Relaxed surfaces of Ba2Ag6As5 (I4/mmm)

Miller indices refer to the conventional cell with roughly a = 4.6 Å, c = 28.3 Å. A slab's termination, or an adsorbate's site, needn't be the most stable one. Unless it was free, the lattice is the bulk crystal's, which may come from another functional.

A (107) slab with OH added as an adsorbate (Ag36As30Ba12HO), relaxed in RPBE with the first 50 atoms held:
80
Lattice="9.3234 0 0 -2.3308 21.8205 0 0 0 24.2629" pbc="T T F"
As 2.331 15.456 7.219
As 6.993 15.456 7.219
Ag 0 9.237 7.273
Ag 4.662 9.237 7.273
As 0 6.483 7.59
As 4.662 6.483 7.59
Ba 0 12.999 7.602
Ba 4.662 12.999 7.602
Ag 2.331 18.056 7.749
Ag 6.993 18.056 7.749
Ag 2.331 7.667 7.812
Ag 6.993 7.667 7.812
As 2.331 10.552 7.753
As 6.993 10.552 7.753
Ag 2.331 0.32 7.862
Ag 6.993 0.32 7.862
Ba 2.331 4.104 7.934
Ba 6.993 4.104 7.934
As 0 19.44 7.929
As 4.662 19.44 7.929
Ag 0 16.428 8.028
Ag 4.662 16.428 8.028
As 0 1.587 8.219
As 4.662 1.587 8.219
Ag 2.331 20.658 8.907
Ag 6.993 20.658 8.907
Ag 2.331 14.683 9.796
Ag 6.993 14.683 9.796
As 2.331 11.789 9.982
As 6.993 11.789 9.982
Ag 0 5.685 10.186
Ag 4.662 5.685 10.186
As 0 2.887 10.396
As 4.662 2.887 10.396
Ba 0 9.213 10.529
Ba 4.662 9.213 10.529
Ag 0 18.583 10.482
Ag 4.662 18.583 10.482
As 0 15.755 10.881
As 4.662 15.755 10.881
Ba 2.331 0.477 11.234
Ba 6.993 0.477 11.234
Ag 0 12.928 11.281
Ag 4.662 12.928 11.281
As 2.331 6.803 11.366
As 6.993 6.803 11.366
Ag 2.331 4.005 11.576
Ag 6.993 4.005 11.576
As 2.331 19.721 11.781
As 6.993 19.721 11.781
Ag 2.332 16.801 11.975
Ag 6.99 16.814 11.97
Ag 2.332 10.987 12.717
Ag 6.993 10.92 12.8
As 2.332 8.335 13.323
As 6.994 8.12 13.491
Ag -0.045 2.039 13.835
Ag 4.706 2.042 13.836
As -0.001 12.139 13.846
As 4.665 12.14 13.849
Ag 0.003 15.121 13.769
Ag 4.66 15.117 13.773
Ag -0.032 9.466 13.892
Ag 4.695 9.465 13.892
Ag 6.995 13.493 14.024
As 2.347 20.979 13.98
As 6.975 20.98 13.982
As 2.33 3.031 14.068
Ag 2.331 13.49 14.058
As 6.992 3.254 14.188
Ba 0.239 5.679 14.216
Ba 4.42 5.679 14.219
Ba 0.001 18.527 14.152
Ba 4.661 18.523 14.169
Ag 2.331 0.391 14.472
Ag 6.991 0.487 14.508
As 2.332 16.095 14.573
As 6.993 16.092 14.563
O 2.329 5.928 15.695
H 2.33 5.264 16.405

A (107) slab with OH added as an adsorbate (Ag36As30Ba12HO), relaxed in RPBE with the first 50 atoms held:
80
Lattice="9.3234 0 0 -2.3308 21.8205 0 0 0 24.2629" pbc="T T F"
As 2.331 15.456 7.219
As 6.993 15.456 7.219
Ag 0 9.237 7.273
Ag 4.662 9.237 7.273
As 0 6.483 7.59
As 4.662 6.483 7.59
Ba 0 12.999 7.602
Ba 4.662 12.999 7.602
Ag 2.331 18.056 7.749
Ag 6.993 18.056 7.749
Ag 2.331 7.667 7.812
Ag 6.993 7.667 7.812
As 2.331 10.552 7.753
As 6.993 10.552 7.753
Ag 2.331 0.32 7.862
Ag 6.993 0.32 7.862
Ba 2.331 4.104 7.934
Ba 6.993 4.104 7.934
As 0 19.44 7.929
As 4.662 19.44 7.929
Ag 0 16.428 8.028
Ag 4.662 16.428 8.028
As 0 1.587 8.219
As 4.662 1.587 8.219
Ag 2.331 20.658 8.907
Ag 6.993 20.658 8.907
Ag 2.331 14.683 9.796
Ag 6.993 14.683 9.796
As 2.331 11.789 9.982
As 6.993 11.789 9.982
Ag 0 5.685 10.186
Ag 4.662 5.685 10.186
As 0 2.887 10.396
As 4.662 2.887 10.396
Ba 0 9.213 10.529
Ba 4.662 9.213 10.529
Ag 0 18.583 10.482
Ag 4.662 18.583 10.482
As 0 15.755 10.881
As 4.662 15.755 10.881
Ba 2.331 0.477 11.234
Ba 6.993 0.477 11.234
Ag 0 12.928 11.281
Ag 4.662 12.928 11.281
As 2.331 6.803 11.366
As 6.993 6.803 11.366
Ag 2.331 4.005 11.576
Ag 6.993 4.005 11.576
As 2.331 19.721 11.781
As 6.993 19.721 11.781
Ag 2.331 17.05 11.638
Ag 6.992 16.789 12.025
Ag 2.332 10.719 12.982
Ag 6.993 10.75 13.047
As 2.332 7.994 13.608
As 6.993 8.009 13.598
Ag -0.108 14.875 13.654
Ag 4.772 14.876 13.653
Ba 0.001 5.498 13.832
Ba 4.661 5.493 13.837
As -0.006 12 13.799
As 4.669 12 13.799
Ag 0.007 9.244 13.928
Ag 4.657 9.244 13.927
Ag 0 1.944 13.996
Ag 4.662 1.924 13.957
As 2.332 15.845 14.042
As 2.332 20.9 14.04
As 2.334 3.125 14.145
As 6.99 3.127 14.145
As 6.993 20.845 14.069
Ba 0.034 18.411 14.2
Ba 4.628 18.411 14.201
Ag 2.332 13.231 14.361
Ag 6.993 13.286 14.413
Ag 2.315 0.354 14.495
Ag 7.009 0.354 14.495
As 6.994 15.975 14.617
O 2.335 17.224 15.56
H 2.336 16.732 16.398

A (107) slab with CO added as an adsorbate (Ag36As30Ba12CO), relaxed in RPBE with the first 50 atoms held:
80
Lattice="9.3234 0 0 -2.3308 21.8205 0 0 0 24.2629" pbc="T T F"
As 2.331 15.456 7.219
As 6.993 15.456 7.219
Ag 0 9.237 7.273
Ag 4.662 9.237 7.273
As 0 6.483 7.59
As 4.662 6.483 7.59
Ba 0 12.999 7.602
Ba 4.662 12.999 7.602
Ag 2.331 18.056 7.749
Ag 6.993 18.056 7.749
Ag 2.331 7.667 7.812
Ag 6.993 7.667 7.812
As 2.331 10.552 7.753
As 6.993 10.552 7.753
Ag 2.331 0.32 7.862
Ag 6.993 0.32 7.862
Ba 2.331 4.104 7.934
Ba 6.993 4.104 7.934
As 0 19.44 7.929
As 4.662 19.44 7.929
Ag 0 16.428 8.028
Ag 4.662 16.428 8.028
As 0 1.587 8.219
As 4.662 1.587 8.219
Ag 2.331 20.658 8.907
Ag 6.993 20.658 8.907
Ag 2.331 14.683 9.796
Ag 6.993 14.683 9.796
As 2.331 11.789 9.982
As 6.993 11.789 9.982
Ag 0 5.685 10.186
Ag 4.662 5.685 10.186
As 0 2.887 10.396
As 4.662 2.887 10.396
Ba 0 9.213 10.529
Ba 4.662 9.213 10.529
Ag 0 18.583 10.482
Ag 4.662 18.583 10.482
As 0 15.755 10.881
As 4.662 15.755 10.881
Ba 2.331 0.477 11.234
Ba 6.993 0.477 11.234
Ag 0 12.928 11.281
Ag 4.662 12.928 11.281
As 2.331 6.803 11.366
As 6.993 6.803 11.366
Ag 2.331 4.005 11.576
Ag 6.993 4.005 11.576
As 2.331 19.721 11.781
As 6.993 19.721 11.781
Ag 2.331 17.064 11.432
Ag 6.993 16.839 11.976
Ag 6.994 10.931 12.835
Ag 2.331 10.737 12.94
Ag -0.177 14.941 13.533
Ag 4.841 14.941 13.532
As 2.331 8.054 13.568
As 6.993 8.057 13.57
Ba -0.003 5.547 13.836
Ba 4.665 5.551 13.835
As -0.015 12.038 13.845
As 4.679 12.038 13.845
Ag 2.332 13.407 13.844
Ag -0.032 9.325 13.895
Ag 4.695 9.325 13.895
Ag 0.001 1.976 13.984
Ag 4.662 1.982 13.998
Ba -0.044 18.495 14.12
Ba 4.707 18.495 14.12
As 2.331 20.863 14.089
As 6.993 20.917 14.053
As 2.331 3.163 14.157
As 6.993 3.162 14.157
Ag 2.342 0.391 14.492
Ag 6.982 0.39 14.491
Ag 6.993 13.348 14.496
As 2.332 15.969 14.645
As 6.993 16.056 14.604
C 2.33 15.645 16.447
O 2.329 15.455 17.603

A (107) slab with CO added as an adsorbate (Ag36As30Ba12CO), relaxed in RPBE with the first 50 atoms held:
80
Lattice="9.3234 0 0 -2.3308 21.8205 0 0 0 24.2629" pbc="T T F"
As 2.331 15.456 7.219
As 6.993 15.456 7.219
Ag 0 9.237 7.273
Ag 4.662 9.237 7.273
As 0 6.483 7.59
As 4.662 6.483 7.59
Ba 0 12.999 7.602
Ba 4.662 12.999 7.602
Ag 2.331 18.056 7.749
Ag 6.993 18.056 7.749
Ag 2.331 7.667 7.812
Ag 6.993 7.667 7.812
As 2.331 10.552 7.753
As 6.993 10.552 7.753
Ag 2.331 0.32 7.862
Ag 6.993 0.32 7.862
Ba 2.331 4.104 7.934
Ba 6.993 4.104 7.934
As 0 19.44 7.929
As 4.662 19.44 7.929
Ag 0 16.428 8.028
Ag 4.662 16.428 8.028
As 0 1.587 8.219
As 4.662 1.587 8.219
Ag 2.331 20.658 8.907
Ag 6.993 20.658 8.907
Ag 2.331 14.683 9.796
Ag 6.993 14.683 9.796
As 2.331 11.789 9.982
As 6.993 11.789 9.982
Ag 0 5.685 10.186
Ag 4.662 5.685 10.186
As 0 2.887 10.396
As 4.662 2.887 10.396
Ba 0 9.213 10.529
Ba 4.662 9.213 10.529
Ag 0 18.583 10.482
Ag 4.662 18.583 10.482
As 0 15.755 10.881
As 4.662 15.755 10.881
Ba 2.331 0.477 11.234
Ba 6.993 0.477 11.234
Ag 0 12.928 11.281
Ag 4.662 12.928 11.281
As 2.331 6.803 11.366
As 6.993 6.803 11.366
Ag 2.331 4.005 11.576
Ag 6.993 4.005 11.576
As 2.331 19.721 11.781
As 6.993 19.721 11.781
Ag 2.33 16.83 11.967
Ag 6.992 16.832 11.967
Ag 2.331 10.868 12.861
Ag 6.994 10.868 12.861
As 2.332 8.117 13.534
As 6.994 8.117 13.536
Ag 0.001 15.109 13.745
Ag 4.662 15.111 13.744
Ba -0.001 5.596 13.832
Ba 4.664 5.597 13.832
As 0.001 12.093 13.836
As 4.662 12.093 13.835
Ag 0.015 2.026 13.852
Ag 4.647 2.025 13.858
Ag 0.001 9.387 13.904
Ag 4.663 9.388 13.903
Ag 2.332 13.47 14.01
Ag 6.993 13.47 14.011
As 2.329 20.997 13.966
As 6.99 20.994 13.969
As 2.333 3.223 14.151
As 6.993 3.204 14.162
Ba 0 18.533 14.16
Ba 4.66 18.536 14.164
Ag 6.992 0.476 14.481
As 2.331 16.076 14.549
As 6.994 16.077 14.548
Ag 2.334 0.487 14.766
C 2.01 0.624 16.976
O 1.429 0.993 17.893

A (107) slab with CO2H added as an adsorbate (Ag36As30Ba12CHO2), relaxed in RPBE with the first 50 atoms held:
82
Lattice="9.3234 0 0 -2.3308 21.8205 0 0 0 24.2629" pbc="T T F"
As 2.331 15.456 7.219
As 6.993 15.456 7.219
Ag 0 9.237 7.273
Ag 4.662 9.237 7.273
As 0 6.483 7.59
As 4.662 6.483 7.59
Ba 0 12.999 7.602
Ba 4.662 12.999 7.602
Ag 2.331 18.056 7.749
Ag 6.993 18.056 7.749
Ag 2.331 7.667 7.812
Ag 6.993 7.667 7.812
As 2.331 10.552 7.753
As 6.993 10.552 7.753
Ag 2.331 0.32 7.862
Ag 6.993 0.32 7.862
Ba 2.331 4.104 7.934
Ba 6.993 4.104 7.934
As 0 19.44 7.929
As 4.662 19.44 7.929
Ag 0 16.428 8.028
Ag 4.662 16.428 8.028
As 0 1.587 8.219
As 4.662 1.587 8.219
Ag 2.331 20.658 8.907
Ag 6.993 20.658 8.907
Ag 2.331 14.683 9.796
Ag 6.993 14.683 9.796
As 2.331 11.789 9.982
As 6.993 11.789 9.982
Ag 0 5.685 10.186
Ag 4.662 5.685 10.186
As 0 2.887 10.396
As 4.662 2.887 10.396
Ba 0 9.213 10.529
Ba 4.662 9.213 10.529
Ag 0 18.583 10.482
Ag 4.662 18.583 10.482
As 0 15.755 10.881
As 4.662 15.755 10.881
Ba 2.331 0.477 11.234
Ba 6.993 0.477 11.234
Ag 0 12.928 11.281
Ag 4.662 12.928 11.281
As 2.331 6.803 11.366
As 6.993 6.803 11.366
Ag 2.331 4.005 11.576
Ag 6.993 4.005 11.576
As 2.331 19.721 11.781
As 6.993 19.721 11.781
Ag 2.325 17.049 11.55
Ag 7.016 16.842 11.97
Ag 6.994 10.806 12.913
Ag 2.343 10.741 12.967
As 2.336 8.037 13.58
As 6.997 8.039 13.579
Ag -0.082 14.981 13.6
Ba 0.003 5.525 13.831
Ba 4.666 5.527 13.832
As -0.005 12.004 13.799
As 4.679 12.013 13.811
Ag 4.729 14.917 13.782
Ag -0.007 9.285 13.917
Ag 4.681 9.288 13.925
Ag 0.007 1.968 13.979
Ag 4.666 1.967 13.971
As 6.997 20.908 14.048
Ag 2.317 13.342 14.062
Ba 4.683 18.47 14.088
As 2.341 20.894 14.053
As 2.337 3.16 14.156
As 6.997 3.154 14.153
Ag 7.025 13.327 14.285
Ba 0.004 18.47 14.303
As 2.327 15.948 14.384
Ag 2.339 0.392 14.491
Ag 6.998 0.389 14.492
As 6.981 15.995 14.539
C 1.888 16.367 16.304
O 1.252 17.389 16.617
O 2.321 15.499 17.254
H 2.003 15.846 18.116

A (107) slab with CO2H added as an adsorbate (Ag36As30Ba12CHO2), relaxed in RPBE with the first 50 atoms held:
82
Lattice="9.3234 0 0 -2.3308 21.8205 0 0 0 24.2629" pbc="T T F"
As 2.331 15.456 7.219
As 6.993 15.456 7.219
Ag 0 9.237 7.273
Ag 4.662 9.237 7.273
As 0 6.483 7.59
As 4.662 6.483 7.59
Ba 0 12.999 7.602
Ba 4.662 12.999 7.602
Ag 2.331 18.056 7.749
Ag 6.993 18.056 7.749
Ag 2.331 7.667 7.812
Ag 6.993 7.667 7.812
As 2.331 10.552 7.753
As 6.993 10.552 7.753
Ag 2.331 0.32 7.862
Ag 6.993 0.32 7.862
Ba 2.331 4.104 7.934
Ba 6.993 4.104 7.934
As 0 19.44 7.929
As 4.662 19.44 7.929
Ag 0 16.428 8.028
Ag 4.662 16.428 8.028
As 0 1.587 8.219
As 4.662 1.587 8.219
Ag 2.331 20.658 8.907
Ag 6.993 20.658 8.907
Ag 2.331 14.683 9.796
Ag 6.993 14.683 9.796
As 2.331 11.789 9.982
As 6.993 11.789 9.982
Ag 0 5.685 10.186
Ag 4.662 5.685 10.186
As 0 2.887 10.396
As 4.662 2.887 10.396
Ba 0 9.213 10.529
Ba 4.662 9.213 10.529
Ag 0 18.583 10.482
Ag 4.662 18.583 10.482
As 0 15.755 10.881
As 4.662 15.755 10.881
Ba 2.331 0.477 11.234
Ba 6.993 0.477 11.234
Ag 0 12.928 11.281
Ag 4.662 12.928 11.281
As 2.331 6.803 11.366
As 6.993 6.803 11.366
Ag 2.331 4.005 11.576
Ag 6.993 4.005 11.576
As 2.331 19.721 11.781
As 6.993 19.721 11.781
Ag 2.325 17.051 11.556
Ag 7.017 16.841 11.982
Ag 2.34 10.742 12.936
Ag 6.994 10.813 12.901
As 2.334 8.044 13.574
As 6.996 8.044 13.574
Ag -0.094 14.982 13.606
Ag 4.735 14.932 13.745
Ba 0.002 5.532 13.836
Ba 4.665 5.533 13.836
As -0.009 12.006 13.806
As 4.677 12.011 13.817
Ag -0.008 9.291 13.916
Ag 4.679 9.293 13.922
Ag 0.007 1.976 13.966
Ag 4.665 1.972 13.965
Ag 2.318 13.343 14.025
As 2.34 20.903 14.045
As 6.998 20.916 14.041
Ba 4.685 18.482 14.1
As 2.337 3.166 14.156
As 6.996 3.16 14.153
Ag 7.016 13.329 14.287
As 2.328 15.95 14.332
Ba 0.004 18.474 14.34
Ag 2.337 0.401 14.49
Ag 6.999 0.398 14.492
As 6.977 15.998 14.553
C 1.992 16.417 16.277
O 1.342 17.422 16.587
H 2.993 14.912 16.849
O 2.517 15.653 17.272
